Relaxed point defects in GaSb4Al5As2 (P-4m2)

Each is one defect in a periodic cell, named by the atoms that it adds and removes. Nearby atoms may have rearranged, and its site needn't be the most stable one. Unless it was free, the lattice is the bulk crystal's, which may come from another functional.

One interstitial H atom (Al25As10Ga5HSb20, charge +1), loosely relaxed in r2SCAN+rVV10:
61
Lattice="-4.2364 -8.4729 0 -8.4729 4.2364 0 4.2364 0 -17.9086" pbc="T T T"
Sb -0.258 -6.353 -16.598
Sb -4.163 -6.364 -16.382
Sb -4.139 -2.115 -16.393
Sb 0.045 -2.113 -16.387
Sb -4.19 2.12 -16.377
H -7.082 -2.103 -16.003
Al -2.045 -2.108 -14.78
Al 2.163 -2.109 -14.817
Al -2.058 2.103 -14.815
Al -2.113 -6.352 -14.679
Al -6.052 -2.118 -14.59
Sb -6.369 -4.287 -13.197
Sb -2.12 -4.205 -13.183
Sb -6.375 0.048 -13.191
Sb -2.116 0.008 -13.213
Sb 2.115 -0.03 -13.192
Al -8.487 -4.239 -11.604
Al -4.245 -4.24 -11.606
Al -0.016 -4.238 -11.594
Al -4.235 0.011 -11.623
Al -0.011 -0.004 -11.615
As -4.237 -6.359 -10.287
As -8.475 -2.122 -10.285
As -4.246 -2.111 -10.298
As -0.005 -2.117 -10.28
As -4.236 2.117 -10.283
Al -2.124 -6.357 -8.957
Al -6.357 -2.117 -8.96
Al -2.13 -2.117 -8.964
Al -6.358 2.118 -8.958
Al -2.12 2.112 -8.958
As -10.597 -4.238 -7.64
As -6.363 -4.24 -7.648
As -2.13 -4.235 -7.647
As -6.361 -0.001 -7.644
As -2.124 -0.004 -7.64
Al -8.479 -4.238 -6.31
Al -4.249 -4.243 -6.314
Al -8.482 0.007 -6.319
Al -4.242 0 -6.31
Al -0.006 -0.005 -6.306
Sb -8.489 -2.109 -4.752
Sb -4.242 -6.357 -4.735
Sb -4.248 -2.126 -4.747
Sb 0.006 -2.122 -4.734
Sb -4.246 2.117 -4.737
Al -6.361 -6.355 -3.178
Al -10.595 -2.122 -3.174
Al -6.371 -2.087 -3.194
Al -2.126 -2.147 -3.195
Al -6.352 2.121 -3.158
Sb -10.58 -4.229 -1.582
Sb -6.401 -4.209 -1.634
Sb -2.113 -4.248 -1.589
Sb -6.361 0.005 -1.58
Sb -2.161 -0.027 -1.634
Ga -4.274 -4.147 -0.125
Ga -0.034 -0.09 -0.125
Ga -8.469 -4.245 -0.021
Ga -8.475 0.015 -0.028
Ga -4.237 -0.005 -0.038

One interstitial H atom (Al25As10Ga5HSb20, charge -1), loosely relaxed in r2SCAN+rVV10:
61
Lattice="-4.2364 -8.4729 0 -8.4729 4.2364 0 4.2364 0 -17.9086" pbc="T T T"
Ga -0.007 -8.46 -17.885
Ga -4.222 -4.252 -17.887
Ga -0.014 -4.208 -17.902
Ga 0.019 -0.024 -17.9
Sb -4.174 -6.39 -16.353
Sb -0.056 -6.318 -16.355
Sb -4.195 -2.1 -16.383
Sb -4.268 2.093 -16.388
Sb 0.005 -2.118 -16.306
Al -6.353 -2.049 -14.881
Al -2.114 2.045 -14.881
Al -2.114 -6.346 -14.652
Al -2.126 -2.184 -14.71
Al 2.141 -2.057 -14.717
Sb -6.358 -4.239 -13.476
Sb -6.371 0.001 -13.214
Sb -2.099 -0.001 -13.212
Sb -2.312 -4.241 -13.059
Sb 2.294 0.007 -13.072
Al -0.061 -4.235 -11.664
Al 0.059 -0.011 -11.658
Al -4.236 -0.003 -11.639
Al -8.073 -4.237 -11.48
Al -4.688 -4.25 -11.44
H -6.346 -4.267 -10.616
As -4.233 -6.407 -10.273
As -8.451 -2.078 -10.273
As -4.249 -2.081 -10.27
As 0.002 -2.123 -10.304
As -4.223 2.08 -10.275
Al -2.106 -6.357 -8.989
Al -6.344 -6.329 -8.963
Al -2.116 -2.112 -8.977
Al -6.354 2.115 -8.977
Al -6.35 -2.115 -8.941
As -10.581 -4.238 -7.64
As -6.35 -4.231 -7.586
As -2.121 -4.237 -7.644
As -6.352 0.018 -7.612
As -2.115 -0.005 -7.625
Al -8.471 -4.236 -6.28
Al -4.227 -4.239 -6.28
Al -8.476 0.006 -6.301
Al -4.228 0.004 -6.289
Al 0.003 -0.008 -6.304
Sb -4.231 -6.369 -4.711
Sb -8.484 -2.108 -4.713
Sb -4.229 -2.116 -4.708
Sb 0.01 -2.121 -4.713
Sb -4.231 2.121 -4.702
Al -6.347 -6.354 -3.126
Al -10.594 -2.134 -3.127
Al -6.357 -2.107 -3.147
Al -2.107 -2.123 -3.14
Al -6.348 2.128 -3.129
Sb -6.359 -4.218 -1.568
Sb -2.136 -4.246 -1.567
Sb -6.332 0.007 -1.566
Sb -2.107 -0.013 -1.562
Sb -10.588 -4.239 -1.53
Ga -8.472 -0.006 -0.046

One interstitial H atom (Al25As10Ga5HSb20, atomic moments summing to 0.4 μB), loosely relaxed in r2SCAN+rVV10:
61
Lattice="-4.2364 -8.4729 0 -8.4729 4.2364 0 4.2364 0 -17.9086" pbc="T T T"
Sb -0.57 -6.352 -16.778
Sb -4.287 -6.359 -16.367
Sb -4.169 -2.128 -16.389
Sb 0.023 -2.12 -16.371
Sb -4.247 2.113 -16.376
H -7.415 -2.086 -15.619
Al -2.081 -2.118 -14.792
Al 2.129 -2.122 -14.794
Al -2.15 2.116 -14.791
Al -2.204 -6.354 -14.738
Al -6.14 -2.116 -14.652
Sb -6.311 -4.27 -13.176
Sb -2.089 -4.225 -13.201
Sb -6.311 0.034 -13.169
Sb -2.093 0 -13.212
Sb 2.152 -0.013 -13.204
Al -8.439 -4.23 -11.622
Al -4.198 -4.248 -11.607
Al 0.027 -4.24 -11.623
Al -4.196 0.018 -11.612
Al 0.027 -0.004 -11.632
As -4.203 -6.366 -10.284
As -8.45 -2.116 -10.289
As -4.22 -2.113 -10.297
As 0.018 -2.119 -10.294
As -4.205 2.131 -10.283
Al -6.327 -6.353 -8.966
Al -2.093 -6.359 -8.962
Al -6.333 -2.118 -8.968
Al -2.104 -2.115 -8.975
Al -6.334 2.121 -8.972
As -2.108 -4.231 -7.655
As -6.338 0.002 -7.653
As -10.573 -4.239 -7.643
As -6.34 -4.24 -7.649
As -2.098 -0.001 -7.647
Al -8.457 -4.242 -6.311
Al -4.228 -4.247 -6.318
Al -8.463 0.014 -6.326
Al -4.219 0.002 -6.316
Al 0.017 -0.001 -6.307
Sb -8.499 -2.103 -4.768
Sb -4.25 -2.13 -4.763
Sb -4.234 -6.358 -4.731
Sb 0.018 -2.119 -4.738
Sb -4.224 2.114 -4.736
Al -6.349 -6.358 -3.155
Al -2.132 -2.153 -3.21
Al -10.591 -2.122 -3.16
Al -6.385 -2.077 -3.212
Al -6.337 2.119 -3.157
Sb -10.556 -4.237 -1.58
Sb -6.374 -4.185 -1.649
Sb -2.082 -4.24 -1.59
Sb -2.143 -0.05 -1.639
Sb -6.337 0.002 -1.582
Ga -4.246 -4.146 -0.12
Ga -8.485 4.148 -0.116
Ga -8.438 -4.251 -0.02
Ga -8.446 -0.003 -0.02
Ga -4.217 -0.003 -0.02
